Relaxed structures from a DFT study of C2H6 adsorbed on β-Si3N4(0001) with 6.0 OH and 6.0 NH per nm²

They can include metastable forms and reference structures, such as a clean host or a free molecule. Learned potentials proposed many of the starting structures, and made any amorphous part.

A slab (C2H42N60O9Si45), relaxed in r2SCAN+rVV10 with the first 60 atoms held:
158
Lattice="13.1581 0 0 -6.5791 11.3953 0 0 0 29" pbc="T T F"
H 10.907 0.976 5
H 6.859 1.361 5
H 1.971 1.461 5
H 4.328 4.775 5
H 0.28 5.159 5
H 8.55 5.26 5
H -2.251 8.573 5
H 6.859 8.957 5
H 1.971 9.058 5
H 4.546 1.866 5.36
H -0.657 2.727 5.36
H 9.268 3.005 5.359
H -2.033 5.664 5.36
H 5.922 6.525 5.36
H 2.689 6.803 5.359
H 4.546 9.463 5.36
H -0.657 10.323 5.36
H -3.89 10.602 5.359
N 8.772 0 6.197
Si 10.487 0.212 6.197
Si 7.731 1.379 6.197
Si 1.52 2.207 6.197
N -0.203 2.392 6.197
N 4.609 2.426 6.197
N 8.752 2.779 6.197
N 2.193 3.798 6.197
Si 3.908 4.011 6.197
Si 1.152 5.177 6.197
Si 8.099 6.006 6.197
N -1.97 6.225 6.197
N 6.376 6.191 6.197
N 2.173 6.577 6.197
N -4.386 7.597 6.197
Si -2.672 7.809 6.197
Si 7.731 8.975 6.197
Si 1.52 9.804 6.197
N -0.203 9.989 6.197
N 4.609 10.023 6.197
N -4.406 10.375 6.197
N 4.386 0 7.649
N 10.985 1.02 7.649
N 1.97 1.372 7.649
N 6.782 1.406 7.649
Si 5.059 1.591 7.649
Si -1.152 2.42 7.649
Si 9.251 3.586 7.649
N -2.193 3.799 7.649
N 4.406 4.818 7.649
N 0.203 5.205 7.649
N 8.549 5.171 7.649
Si -1.52 5.389 7.649
Si 5.427 6.218 7.649
Si 2.672 7.384 7.649
N 4.386 7.597 7.649
N -2.173 8.617 7.649
N 1.97 8.969 7.649
N 6.782 9.003 7.649
Si 5.059 9.188 7.649
Si -1.152 10.017 7.649
Si -3.908 11.183 7.649
N 8.772 0 9.119
Si 10.492 0.199 9.098
Si 7.74 1.391 9.098
Si 1.504 2.209 9.099
N -0.222 2.397 9.101
N 4.613 2.408 9.1
N 8.766 2.792 9.101
N 2.193 3.798 9.119
Si 3.913 3.996 9.098
Si 1.16 5.189 9.098
Si 8.084 6.008 9.098
N -1.966 6.206 9.101
N 6.359 6.195 9.099
N 2.187 6.589 9.098
N -4.386 7.597 9.119
Si -2.665 7.795 9.098
Si 7.74 8.988 9.098
Si 1.504 9.807 9.098
N -0.222 9.994 9.1
N 4.613 10.006 9.099
N -4.393 10.389 9.1
N 6.799 1.428 10.549
N 4.417 4.792 10.549
N 0.221 5.228 10.55
N 1.942 8.972 10.548
N 6.8 9.026 10.548
N 10.995 0.994 10.55
N 1.942 1.377 10.55
Si 5.079 1.587 10.564
Si -1.165 2.405 10.566
Si 9.244 3.605 10.566
N 8.521 5.175 10.551
Si -1.501 5.386 10.566
Si 5.414 6.203 10.561
Si 2.667 7.404 10.56
N -2.163 8.59 10.55
Si 5.079 9.183 10.561
Si -1.166 10.001 10.564
Si -3.915 11.202 10.565
N 4.386 0 10.664
N -2.193 3.798 10.665
N 4.387 7.597 10.657
Si 10.468 0.217 12.014
Si 7.731 1.358 12.017
Si 1.536 2.219 12.018
N -0.167 2.418 11.972
N 4.569 2.445 11.97
N 8.756 2.733 11.971
Si 3.892 4.021 12.016
Si 1.157 5.162 12.014
Si 8.112 6.018 12.016
N -2.011 6.242 11.972
N 6.409 6.22 11.967
N 2.186 6.533 11.965
Si -2.69 7.818 12.017
Si 7.73 8.957 12.016
Si 1.535 9.812 12.015
N -0.168 10.013 11.97
N 4.566 10.036 11.966
N -4.403 10.332 11.97
N 2.194 3.8 12.143
N -4.388 7.598 12.141
N 2.191 11.393 12.14
H 4.106 1.825 12.635
H 9.519 2.651 12.644
H -0.478 3.12 12.645
H -2.465 5.622 12.644
H 2.954 6.443 12.629
H 6.103 6.931 12.631
H 4.103 9.415 12.63
H -3.635 10.243 12.636
H -0.473 10.724 12.635
H 1.865 0.446 13.263
O 10.92 1.071 13.325
O 6.752 1.315 13.321
O 2.063 1.394 13.323
H 11.835 1.388 13.271
H 6.028 1.958 13.256
H 8.448 4.248 13.273
O 4.347 4.89 13.32
O 0.189 5.137 13.324
H 5.265 5.198 13.252
O 8.627 5.199 13.328
H -0.551 5.761 13.254
H 1.869 8.035 13.252
O -2.236 8.687 13.322
O 6.749 8.916 13.319
H -1.318 8.993 13.256
O 2.061 8.984 13.319
H 6.024 9.557 13.251
H 10.99 3.721 14.004
C -2.147 3.856 15.09
H -0.04 3.378 15.303
H -2.064 4.928 15.281
H 10.042 3.529 15.471
H -1.125 2.004 15.577
C -1.002 3.079 15.722
H -0.959 3.256 16.798

A slab (C2H42N60O9Si45), relaxed in r2SCAN+rVV10 with the first 60 atoms held:
158
Lattice="13.1581 0 0 -6.5791 11.3953 0 0 0 29" pbc="T T F"
H 10.907 0.976 5
H 6.859 1.361 5
H 1.971 1.461 5
H 4.328 4.775 5
H 0.28 5.159 5
H 8.55 5.26 5
H -2.251 8.573 5
H 6.859 8.957 5
H 1.971 9.058 5
H 4.546 1.866 5.36
H -0.657 2.727 5.36
H 9.268 3.005 5.359
H -2.033 5.664 5.36
H 5.922 6.525 5.36
H 2.689 6.803 5.359
H 4.546 9.463 5.36
H -0.657 10.323 5.36
H -3.89 10.602 5.359
N 8.772 0 6.197
Si 10.487 0.212 6.197
Si 7.731 1.379 6.197
Si 1.52 2.207 6.197
N -0.203 2.392 6.197
N 4.609 2.426 6.197
N 8.752 2.779 6.197
N 2.193 3.798 6.197
Si 3.908 4.011 6.197
Si 1.152 5.177 6.197
Si 8.099 6.006 6.197
N -1.97 6.225 6.197
N 6.376 6.191 6.197
N 2.173 6.577 6.197
N -4.386 7.597 6.197
Si -2.672 7.809 6.197
Si 7.731 8.975 6.197
Si 1.52 9.804 6.197
N -0.203 9.989 6.197
N 4.609 10.023 6.197
N -4.406 10.375 6.197
N 4.386 0 7.649
N 10.985 1.02 7.649
N 1.97 1.372 7.649
N 6.782 1.406 7.649
Si 5.059 1.591 7.649
Si -1.152 2.42 7.649
Si 9.251 3.586 7.649
N -2.193 3.799 7.649
N 4.406 4.818 7.649
N 0.203 5.205 7.649
N 8.549 5.171 7.649
Si -1.52 5.389 7.649
Si 5.427 6.218 7.649
Si 2.672 7.384 7.649
N 4.386 7.597 7.649
N -2.173 8.617 7.649
N 1.97 8.969 7.649
N 6.782 9.003 7.649
Si 5.059 9.188 7.649
Si -1.152 10.017 7.649
Si -3.908 11.183 7.649
N 8.772 0 9.12
Si 10.492 0.199 9.098
Si 7.74 1.391 9.099
Si 1.504 2.209 9.098
N -0.222 2.398 9.101
N 4.614 2.408 9.1
N 8.766 2.792 9.101
N 2.192 3.798 9.119
Si 3.913 3.996 9.098
Si 1.16 5.189 9.098
Si 8.084 6.008 9.098
N -1.966 6.206 9.101
N 6.358 6.195 9.099
N 2.186 6.589 9.099
N -4.386 7.597 9.119
Si -2.665 7.795 9.098
Si 7.74 8.988 9.098
Si 1.504 9.806 9.098
N -0.221 9.995 9.1
N 4.613 10.006 9.098
N -4.393 10.389 9.1
N 10.996 0.993 10.55
N 1.942 1.377 10.55
N 4.417 4.792 10.548
N -2.163 8.592 10.549
N 1.941 8.972 10.548
N 6.799 9.026 10.548
N 6.8 1.428 10.55
Si 5.08 1.588 10.565
Si -1.165 2.405 10.566
Si 9.243 3.605 10.566
N 0.22 5.227 10.551
N 8.521 5.175 10.55
Si -1.501 5.386 10.566
Si 5.413 6.203 10.561
Si 2.665 7.404 10.561
Si 5.078 9.182 10.56
Si -1.165 10.002 10.564
Si -3.915 11.203 10.564
N 4.386 0 10.664
N -2.194 3.799 10.666
N 4.385 7.596 10.657
Si 10.47 0.215 12.014
Si 7.732 1.359 12.018
Si 1.536 2.219 12.017
N -0.168 2.419 11.972
N 4.57 2.445 11.97
N 8.756 2.734 11.972
Si 3.892 4.021 12.016
Si 1.155 5.16 12.016
Si 8.111 6.02 12.014
N -2.011 6.245 11.971
N 6.409 6.222 11.966
N 2.182 6.533 11.967
Si -2.69 7.82 12.016
Si 7.729 8.958 12.015
Si 1.536 9.813 12.016
N -0.168 10.015 11.97
N 4.564 10.034 11.965
N -4.403 10.333 11.97
N 2.195 3.799 12.141
N -4.388 7.6 12.14
N 2.193 11.394 12.143
H 4.108 1.825 12.636
H 9.518 2.653 12.645
H -0.479 3.122 12.644
H -2.464 5.625 12.644
H 2.951 6.443 12.631
H 6.102 6.932 12.63
H 4.102 9.414 12.629
H -3.634 10.241 12.635
H -0.473 10.726 12.634
H 1.868 0.443 13.256
O 10.933 1.066 13.324
O 6.754 1.314 13.324
O 2.062 1.392 13.322
H 11.843 1.393 13.255
H 6.032 1.96 13.263
H 8.442 4.25 13.272
O 4.347 4.89 13.32
O 0.189 5.123 13.328
H 5.264 5.199 13.251
O 8.624 5.201 13.326
H -0.545 5.754 13.273
H 1.868 8.036 13.253
O -2.238 8.689 13.321
O 6.749 8.917 13.319
H -1.319 8.994 13.256
O 2.061 8.985 13.32
H 6.023 9.557 13.252
H 10.88 3.822 14.002
C 10.985 3.732 15.088
H 9.51 2.151 15.291
H -1.289 3.119 15.277
H -1.968 4.732 15.473
H 8.871 3.779 15.576
C 9.737 3.13 15.717
H 9.869 2.996 16.791

A slab (C2H42N60O9Si45), relaxed in r2SCAN+rVV10 with the first 60 atoms held:
158
Lattice="13.1581 0 0 -6.5791 11.3953 0 0 0 29" pbc="T T F"
H 10.907 0.976 5
H 6.859 1.361 5
H 1.971 1.461 5
H 4.328 4.775 5
H 0.28 5.159 5
H 8.55 5.26 5
H -2.251 8.573 5
H 6.859 8.957 5
H 1.971 9.058 5
H 4.546 1.866 5.36
H -0.657 2.727 5.36
H 9.268 3.005 5.359
H -2.033 5.664 5.36
H 5.922 6.525 5.36
H 2.689 6.803 5.359
H 4.546 9.463 5.36
H -0.657 10.323 5.36
H -3.89 10.602 5.359
N 8.772 0 6.197
Si 10.487 0.212 6.197
Si 7.731 1.379 6.197
Si 1.52 2.207 6.197
N -0.203 2.392 6.197
N 4.609 2.426 6.197
N 8.752 2.779 6.197
N 2.193 3.798 6.197
Si 3.908 4.011 6.197
Si 1.152 5.177 6.197
Si 8.099 6.006 6.197
N -1.97 6.225 6.197
N 6.376 6.191 6.197
N 2.173 6.577 6.197
N -4.386 7.597 6.197
Si -2.672 7.809 6.197
Si 7.731 8.975 6.197
Si 1.52 9.804 6.197
N -0.203 9.989 6.197
N 4.609 10.023 6.197
N -4.406 10.375 6.197
N 4.386 0 7.649
N 10.985 1.02 7.649
N 1.97 1.372 7.649
N 6.782 1.406 7.649
Si 5.059 1.591 7.649
Si -1.152 2.42 7.649
Si 9.251 3.586 7.649
N -2.193 3.799 7.649
N 4.406 4.818 7.649
N 0.203 5.205 7.649
N 8.549 5.171 7.649
Si -1.52 5.389 7.649
Si 5.427 6.218 7.649
Si 2.672 7.384 7.649
N 4.386 7.597 7.649
N -2.173 8.617 7.649
N 1.97 8.969 7.649
N 6.782 9.003 7.649
Si 5.059 9.188 7.649
Si -1.152 10.017 7.649
Si -3.908 11.183 7.649
N 8.772 0 9.119
Si 10.492 0.198 9.098
Si 7.74 1.39 9.098
Si 1.505 2.209 9.098
N -0.221 2.398 9.099
N 4.614 2.408 9.101
N 8.765 2.791 9.099
N 2.193 3.798 9.119
Si 3.913 3.996 9.099
Si 1.161 5.189 9.098
Si 8.083 6.008 9.098
N -1.966 6.208 9.099
N 6.357 6.195 9.1
N 2.187 6.589 9.1
N -4.386 7.597 9.119
Si -2.666 7.796 9.098
Si 7.74 8.988 9.098
Si 1.504 9.806 9.098
N -0.222 9.994 9.101
N 4.613 10.005 9.1
N -4.392 10.389 9.101
N 10.996 0.994 10.548
N 1.941 1.376 10.55
N 0.22 5.228 10.549
N 8.52 5.174 10.548
N 1.943 8.973 10.549
N 6.8 1.429 10.55
Si 5.079 1.588 10.566
Si -1.167 2.406 10.56
Si 9.244 3.606 10.561
N 4.415 4.792 10.551
Si -1.5 5.386 10.561
Si 5.414 6.202 10.565
Si 2.665 7.403 10.564
N -2.163 8.591 10.551
N 6.8 9.025 10.55
Si 5.08 9.184 10.564
Si -1.165 10.001 10.566
Si -3.914 11.201 10.566
N 4.386 0 10.665
N -2.194 3.799 10.657
N 4.386 7.597 10.664
Si 10.472 0.222 12.015
Si 7.736 1.36 12.014
Si 1.53 2.22 12.014
N -0.172 2.425 11.965
N 4.568 2.445 11.972
N 8.762 2.734 11.966
Si 3.889 4.02 12.018
Si 1.151 5.159 12.016
Si 8.115 6.015 12.016
N -2.013 6.239 11.967
N 6.411 6.215 11.97
N 2.177 6.533 11.97
Si -2.689 7.815 12.016
Si 7.732 8.955 12.018
Si 1.537 9.815 12.016
N -0.166 10.015 11.971
N 4.57 10.042 11.97
N -4.401 10.331 11.972
N 8.775 0 12.14
N 2.191 3.799 12.143
N 8.771 7.595 12.141
H 4.116 1.825 12.645
H 9.531 2.644 12.63
H -0.478 3.135 12.629
H -2.475 5.618 12.631
H 2.946 6.442 12.634
H 6.105 6.925 12.636
H 4.107 9.422 12.635
H -3.637 10.249 12.644
H -0.476 10.716 12.644
H 1.864 0.442 13.254
O 10.926 1.092 13.319
O 6.77 1.324 13.326
O 2.036 1.394 13.324
H 11.844 1.4 13.252
H 6.038 1.958 13.273
H 8.449 4.237 13.251
O 4.34 4.889 13.323
O 0.171 5.118 13.32
H 5.26 5.191 13.263
O 8.641 5.186 13.32
H -0.555 5.759 13.253
H 1.869 8.04 13.256
O -2.238 8.671 13.328
O 6.753 8.914 13.322
H -1.324 8.99 13.274
O 2.064 8.988 13.321
H 6.029 9.556 13.256
H 4.445 0.049 14.018
C 4.297 0.015 15.102
H 3.698 2.095 15.281
H -3.265 10.971 15.281
H -1.536 10.722 15.505
H 5.42 1.808 15.587
C 4.417 1.4 15.721
H 4.222 1.366 16.794
